Relaxed surfaces of Ti2TcAl (P4/mmm)

Miller indices refer to the conventional cell with roughly a = 3.2 Å, c = 6.1 Å. A slab's termination, or an adsorbate's site, needn't be the most stable one. Unless it was free, the lattice is the bulk crystal's, which may come from another functional.

A (001) slab (3 Al, 3 Tc and 6 Ti atoms), relaxed in r2SCAN with the first 6 atoms held:
12
Lattice="3.1764 0 0 0 3.1764 0 0 0 31.4236" pbc="T T F"
Al 1.588 1.588 11.84
Ti 0 0 13.467
Tc 1.588 1.588 14.898
Ti 0 0 16.329
Al 1.588 1.588 17.957
Ti 0 0 19.584
Ti 0 0 7.396
Tc 1.588 1.588 8.743
Ti 0 0 10.201
Tc 1.588 1.588 20.976
Ti 0 0 22.487
Al 1.588 1.588 23.988

A (110) slab (7 Al, 7 Tc and 14 Ti atoms), relaxed in r2SCAN:
28
Lattice="4.4921 0 0 0 6.117 0 0 0 28.1763" pbc="T T F"
Al 0 3.058 7.292
Ti 2.246 1.363 7.374
Ti 2.246 4.754 7.374
Tc 0 0 7.457
Tc 2.246 0 9.608
Ti 0 1.429 9.575
Al 2.246 3.058 9.579
Ti 0 4.687 9.575
Tc 0 0 11.849
Ti 2.246 1.435 11.845
Al 0 3.058 11.83
Ti 2.246 4.682 11.845
Tc 2.246 0 14.088
Ti 0 1.433 14.088
Al 2.246 3.058 14.088
Ti 0 4.684 14.088
Tc 0 0 16.327
Ti 2.246 1.435 16.331
Al 0 3.058 16.346
Ti 2.246 4.682 16.331
Tc 2.246 0 18.568
Ti 0 1.429 18.601
Al 2.246 3.058 18.597
Ti 0 4.687 18.601
Tc 0 0 20.719
Ti 2.246 1.363 20.802
Ti 2.246 4.754 20.802
Al 0 3.058 20.884

A (102) slab (7 Al, 7 Tc and 14 Ti atoms), relaxed in r2SCAN:
28
Lattice="3.1764 0 0 0 8.819 0 0 0 28.0603" pbc="T T F"
Ti 0 0.891 7.218
Al 1.588 3.247 7.426
Ti 0 5.649 7.498
Tc 1.588 7.782 7.644
Al 1.588 1.045 9.514
Tc 1.588 5.396 9.615
Ti 0 7.599 9.613
Ti 0 3.277 9.706
Tc 1.588 3.097 11.815
Ti 0 5.237 11.757
Ti 0 0.95 11.867
Al 1.588 7.498 11.875
Ti 0 2.939 13.936
Tc 1.588 0.811 14.03
Al 1.588 5.22 14.03
Ti 0 7.501 14.124
Ti 0 0.671 16.194
Al 1.588 2.943 16.186
Tc 1.588 7.343 16.245
Ti 0 5.203 16.304
Ti 0 2.842 18.447
Tc 1.588 5.045 18.445
Ti 0 7.163 18.354
Al 1.588 0.576 18.546
Tc 1.588 2.659 20.416
Ti 0 4.791 20.563
Al 1.588 7.193 20.634
Ti 0 0.73 20.843

A (103) slab (14 Al, 14 Tc and 28 Ti atoms), relaxed in r2SCAN:
56
Lattice="3.1764 0 0 0 22.6471 0 0 0 26.7112" pbc="T T F"
Al 1.588 0.45 7.467
Ti 0 2.67 7.938
Ti 0 13.998 7.989
Ti 0 6.645 8.381
Tc 1.588 4.717 8.464
Tc 1.588 16.005 8.492
Ti 0 17.978 8.462
Al 1.588 20.289 8.935
Al 1.588 8.87 9.079
Ti 0 11.194 9.459
Ti 0 22.463 9.551
Tc 1.588 13.285 9.905
Tc 1.588 2.005 9.952
Ti 0 4.176 10.392
Ti 0 15.461 10.396
Al 1.588 6.411 10.684
Al 1.588 17.703 10.719
Ti 0 8.545 11.332
Ti 0 19.873 11.26
Tc 1.588 10.612 11.579
Tc 1.588 21.952 11.634
Ti 0 1.4 11.939
Ti 0 12.686 11.926
Al 1.588 3.579 12.571
Al 1.588 14.891 12.573
Ti 0 5.831 12.974
Ti 0 17.169 12.994
Tc 1.588 7.945 13.356
Tc 1.588 19.269 13.356
Ti 0 10.059 13.737
Ti 0 21.369 13.717
Al 1.588 1 14.138
Al 1.588 12.312 14.14
Ti 0 3.205 14.785
Ti 0 14.491 14.772
Tc 1.588 5.279 15.132
Tc 1.588 16.586 15.077
Ti 0 7.345 15.379
Ti 0 18.664 15.451
Al 1.588 9.48 16.027
Al 1.588 20.835 15.992
Ti 0 0.43 16.315
Ti 0 11.715 16.319
Tc 1.588 2.606 16.806
Tc 1.588 13.885 16.759
Ti 0 16.075 17.16
Ti 0 4.697 17.252
Al 1.588 7.021 17.632
Al 1.588 18.248 17.776
Tc 1.588 11.174 18.248
Ti 0 20.56 18.249
Tc 1.588 22.533 18.219
Ti 0 9.246 18.331
Ti 0 1.893 18.723
Ti 0 13.22 18.773
Al 1.588 15.441 19.245

A (001) slab (12 Al, 12 Tc and 24 Ti atoms), relaxed in r2SCAN:
48
Lattice="3.1764 0 0 0 12.7056 0 0 0 33.0509" pbc="T T F"
Al 1.588 8.015 7.458
Al 1.588 11.043 7.458
Ti 0 0.067 8.915
Ti 0 6.286 8.915
Ti 0 3.176 9.028
Ti 0 9.529 9.032
Tc 1.588 1.605 10.381
Tc 1.588 4.748 10.381
Tc 1.588 7.922 10.421
Tc 1.588 11.136 10.421
Ti 0 0.006 11.813
Ti 0 3.176 11.833
Ti 0 6.347 11.813
Ti 0 9.529 11.872
Al 1.588 1.582 13.469
Al 1.588 4.771 13.469
Al 1.588 7.914 13.465
Al 1.588 11.144 13.465
Ti 0 0.002 15.103
Ti 0 3.176 15.105
Ti 0 6.351 15.103
Ti 0 9.529 15.081
Tc 1.588 1.589 16.53
Tc 1.588 4.763 16.53
Tc 1.588 7.942 16.521
Tc 1.588 11.116 16.521
Ti 0 6.355 17.948
Ti 0 9.529 17.946
Ti 0 12.704 17.948
Ti 0 3.176 17.97
Al 1.588 1.561 19.586
Al 1.588 4.791 19.586
Al 1.588 7.934 19.582
Al 1.588 11.124 19.582
Ti 0 3.176 21.179
Ti 0 6.358 21.238
Ti 0 9.529 21.217
Ti 0 12.7 21.238
Tc 1.588 1.57 22.63
Tc 1.588 4.783 22.63
Tc 1.588 7.958 22.67
Tc 1.588 11.101 22.67
Ti 0 3.176 24.019
Ti 0 9.529 24.023
Ti 0 6.42 24.136
Ti 0 12.638 24.136
Al 1.588 1.663 25.593
Al 1.588 4.69 25.593

A (001) slab (2 Al, 2 Tc and 4 Ti atoms), relaxed in r2SCAN with the first 4 atoms held:
8
Lattice="3.1764 0 0 0 3.1764 0 0 0 25.3066" pbc="T T F"
Ti 0 0 6.155
Tc 1.588 1.588 7.502
Ti 0 0 8.962
Al 1.588 1.588 10.59
Ti 0 0 12.251
Tc 1.588 1.588 13.622
Ti 0 0 15.146
Al 1.588 1.588 16.64

A (001) slab (2 Al, 2 Tc and 4 Ti atoms), relaxed in r2SCAN with the first 4 atoms held:
8
Lattice="3.1764 0 0 0 3.1764 0 0 0 25.3066" pbc="T T F"
Al 1.588 1.588 6.158
Ti 0 0 7.662
Tc 1.588 1.588 9.158
Ti 0 0 10.59
Al 1.588 1.588 12.242
Ti 0 0 13.884
Tc 1.588 1.588 15.343
Ti 0 0 16.691

A (001) slab with Cl added as an adsorbate (8 Al, 1 Cl, 8 Tc and 16 Ti atoms), relaxed in r2SCAN with the first 16 atoms held:
33
Lattice="6.3528 0 0 0 6.3528 0 0 0 25.3066" pbc="T T F"
Al 1.588 1.588 6.158
Al 4.765 1.588 6.158
Al 1.588 4.765 6.158
Al 4.765 4.765 6.158
Ti 0 0 7.662
Ti 3.176 0 7.662
Ti 0 3.176 7.662
Ti 3.176 3.176 7.662
Tc 1.588 1.588 9.158
Tc 4.765 1.588 9.158
Tc 1.588 4.765 9.158
Tc 4.765 4.765 9.158
Ti 0 0 10.59
Ti 3.176 0 10.59
Ti 0 3.176 10.59
Ti 3.176 3.176 10.59
Al 1.571 1.588 12.223
Al 4.781 1.588 12.223
Al 1.569 4.765 12.239
Al 4.784 4.765 12.239
Ti 3.176 0.013 13.833
Ti 3.176 3.164 13.833
Ti 0 0.018 13.898
Ti 0 3.158 13.898
Tc 1.587 1.588 15.346
Tc 4.766 1.588 15.346
Tc 1.583 4.765 15.295
Tc 4.77 4.765 15.295
Ti 3.176 0.01 16.629
Ti 3.176 3.166 16.629
Ti 0 3.283 16.809
Ti 0 6.246 16.809
Cl 0 4.765 18.812

A (001) slab with Cl added as an adsorbate (8 Al, 1 Cl, 8 Tc and 16 Ti atoms), relaxed in r2SCAN with the first 16 atoms held:
33
Lattice="6.3528 0 0 0 6.3528 0 0 0 25.3066" pbc="T T F"
Al 1.588 1.588 6.158
Al 4.765 1.588 6.158
Al 1.588 4.765 6.158
Al 4.765 4.765 6.158
Ti 0 0 7.662
Ti 3.176 0 7.662
Ti 0 3.176 7.662
Ti 3.176 3.176 7.662
Tc 1.588 1.588 9.158
Tc 4.765 1.588 9.158
Tc 1.588 4.765 9.158
Tc 4.765 4.765 9.158
Ti 0 0 10.59
Ti 3.176 0 10.59
Ti 0 3.176 10.59
Ti 3.176 3.176 10.59
Al 1.578 1.578 12.225
Al 4.773 1.579 12.226
Al 1.579 4.773 12.226
Al 4.773 4.773 12.227
Ti 3.175 3.175 13.82
Ti 0 0 13.885
Ti 6.352 3.175 13.865
Ti 3.175 6.352 13.865
Tc 1.585 1.585 15.322
Tc 4.765 1.585 15.321
Tc 1.585 4.765 15.321
Tc 4.766 4.766 15.32
Ti 3.175 3.175 16.624
Ti 3.177 -0.001 16.679
Ti -0.001 3.177 16.679
Ti 6.347 6.347 16.849
Cl 6.302 6.302 19.119

A (001) slab with OH added as an adsorbate (8 Al, 1 H, 1 O, 8 Tc and 16 Ti atoms), relaxed in r2SCAN with the first 16 atoms held:
34
Lattice="6.3528 0 0 0 6.3528 0 0 0 25.3066" pbc="T T F"
Al 1.588 1.588 6.158
Al 4.765 1.588 6.158
Al 1.588 4.765 6.158
Al 4.765 4.765 6.158
Ti 0 0 7.662
Ti 3.176 0 7.662
Ti 0 3.176 7.662
Ti 3.176 3.176 7.662
Tc 1.588 1.588 9.158
Tc 4.765 1.588 9.158
Tc 1.588 4.765 9.158
Tc 4.765 4.765 9.158
Ti 0 0 10.59
Ti 3.176 0 10.59
Ti 0 3.176 10.59
Ti 3.176 3.176 10.59
Al 1.588 1.613 12.237
Al 4.765 1.607 12.216
Al 1.588 4.74 12.24
Al 4.765 4.745 12.221
Ti 3.192 0.001 13.824
Ti 6.337 0.001 13.824
Ti 3.199 3.173 13.904
Ti 6.331 3.173 13.904
Tc 1.588 1.592 15.287
Tc 4.765 1.597 15.347
Tc 1.588 4.757 15.28
Tc 4.765 4.763 15.336
Ti 3.193 0.004 16.607
Ti 6.337 0.004 16.607
Ti 0.15 3.197 16.833
Ti 3.026 3.197 16.833
O 1.588 3.236 18.315
H 1.588 2.443 18.865

A (001) slab with OH added as an adsorbate (8 Al, 1 H, 1 O, 8 Tc and 16 Ti atoms), relaxed in r2SCAN with the first 16 atoms held:
34
Lattice="6.3528 0 0 0 6.3528 0 0 0 25.3066" pbc="T T F"
Al 1.588 1.588 6.158
Al 4.765 1.588 6.158
Al 1.588 4.765 6.158
Al 4.765 4.765 6.158
Ti 0 0 7.662
Ti 3.176 0 7.662
Ti 0 3.176 7.662
Ti 3.176 3.176 7.662
Tc 1.588 1.588 9.158
Tc 4.765 1.588 9.158
Tc 1.588 4.765 9.158
Tc 4.765 4.765 9.158
Ti 0 0 10.59
Ti 3.176 0 10.59
Ti 0 3.176 10.59
Ti 3.176 3.176 10.59
Al 1.576 1.577 12.228
Al 4.776 1.576 12.228
Al 1.576 4.776 12.228
Al 4.776 4.777 12.228
Ti 3.177 3.176 13.81
Ti 3.176 0 13.867
Ti 6.351 0 13.899
Ti 6.351 3.176 13.867
Tc 1.585 1.586 15.316
Tc 4.766 1.586 15.32
Tc 1.585 4.767 15.316
Tc 4.766 4.767 15.32
Ti 3.174 3.176 16.607
Ti 3.173 0 16.664
Ti 0 3.176 16.664
Ti -0.001 0 16.912
O 0.008 0 18.728
H 6.306 0 19.679
